Relaxed point defects in InTe2Se (P21/m)

Each is one defect in a periodic cell, named by the atoms that it adds and removes. Nearby atoms may have rearranged, and its site needn't be the most stable one. Unless it was free, the lattice is the bulk crystal's, which may come from another functional.

One In vacancy (In11Se12Te24), relaxed in r2SCAN+rVV10:
47
Lattice="8.8123 4.2896 0.0629 8.8123 -8.5793 0.0629 9.0191 -21.4482 -12.523" pbc="T T T"
Se 12.284 -18.22 -11.454
Se 12.302 -22.544 -11.429
Se 16.647 -22.512 -11.381
Se 21.152 -22.545 -11.377
Se 16.594 -26.785 -11.348
Se 16.616 -18.215 -11.34
In 14.041 -24.719 -11.115
In 13.928 -20.351 -11.08
In 14.016 -16.124 -11.073
In 18.202 -24.728 -10.998
In 18.213 -20.278 -11
Te 9.972 -16.095 -8.26
Te 14.378 -11.787 -8.267
Te 14.363 -20.378 -8.244
Te 18.801 -20.357 -8.198
Te 14.42 -16.082 -8.233
Te 7.754 -13.934 -7.967
Te 12.194 -13.931 -7.977
Te 12.16 -18.244 -7.901
Te 20.951 -18.219 -7.878
Te 16.591 -13.955 -7.877
Te 16.599 -18.211 -7.844
Te 18.763 -16.087 -7.354
Te 10.089 -11.842 -4.487
Te 14.513 -11.787 -4.527
Te 5.731 -7.515 -4.544
Te 14.548 -7.522 -4.484
Te 18.977 -11.768 -4.413
Te 10.075 -7.499 -4.261
Te 12.31 -13.961 -4.208
Te 7.828 -9.763 -4.164
Te 12.327 -9.717 -4.197
Te 12.416 -5.282 -4.213
Te 16.76 -9.651 -4.142
Te 7.86 -5.27 -4.149
Se 10.062 -7.506 -1.467
In 4.033 -5.37 -1.447
In 12.864 -5.365 -1.378
In 3.97 -1.086 -1.434
In 8.438 -1.074 -1.372
In 8.351 -5.362 -1.298
In 17.155 -5.35 -1.234
Se 5.655 -3.192 -1.155
Se 14.451 -7.55 -1.04
Se 10.063 -3.221 -0.977
Se 14.527 -3.215 -1.04
Se 10.055 1.08 -0.983
